Relaxed structures from a DFT study of gaseous MoCpCl(CO)3; name: tricarbonylchloro(cyclopentadienyl)molybdenum

They can include metastable forms and fragments. An ion may have rearranged or come apart. Learned potentials proposed many of the starting structures.

The neutral form of MoCpCl(CO)3 (8 C, 1 Cl, 5 H, 1 Mo and 3 O atoms, singlet), relaxed in ωB97X-D3(BJ):
18
pbc="F F F"
Mo 0.493 -0.369 0.095
C -0.983 1.028 1.327
C -0.323 1.804 0.339
C -0.683 1.273 -0.938
C -1.557 0.158 -0.721
C -1.733 0.006 0.69
H -0.864 1.146 2.403
H 0.322 2.662 0.525
H -0.388 1.679 -1.905
H -2.045 -0.436 -1.493
H -2.345 -0.743 1.189
Cl 1.441 -0.676 2.361
C 2.419 0.209 -0.104
O 3.488 0.587 -0.214
C 0.403 -2.366 0.388
O 0.301 -3.487 0.569
C 0.91 -1.045 -1.73
O 1.146 -1.43 -2.783

The cation of MoCpCl(CO)3 (8 C, 1 Cl, 5 H, 1 Mo and 3 O atoms, charge +1, doublet), relaxed in ωB97X-D3(BJ):
18
pbc="F F F"
Mo 0.563 -0.428 0.144
C -0.969 0.99 1.256
C -0.256 1.735 0.282
C -0.526 1.174 -1.013
C -1.414 0.069 -0.825
C -1.679 -0.037 0.583
H -0.94 1.15 2.334
H 0.36 2.612 0.486
H -0.183 1.573 -1.968
H -1.873 -0.532 -1.61
H -2.345 -0.759 1.058
Cl 1.754 -1.047 2.098
C 2.331 0.727 0.05
O 3.282 1.327 0.036
C -0.148 -2.369 0.583
O -0.502 -3.403 0.85
C 1.141 -1.198 -1.656
O 1.405 -1.585 -2.687

The anion of MoCpCl(CO)3 (8 C, 1 Cl, 5 H, 1 Mo and 3 O atoms, charge -1, doublet), relaxed in ωB97X-D3(BJ):
18
pbc="F F F"
Mo 0.523 -0.405 0.01
C -1.025 1.057 1.315
C -0.372 1.827 0.318
C -0.781 1.336 -0.956
C -1.647 0.224 -0.738
C -1.768 0.035 0.669
H -0.864 1.142 2.387
H 0.299 2.667 0.498
H -0.485 1.737 -1.926
H -2.129 -0.374 -1.512
H -2.352 -0.74 1.166
Cl 1.291 -0.489 2.686
C 2.466 -0.053 -0.042
O 3.593 0.181 -0.137
C 0.685 -2.335 0.398
O 0.737 -3.477 0.568
C 0.821 -0.988 -1.804
O 1.008 -1.345 -2.9
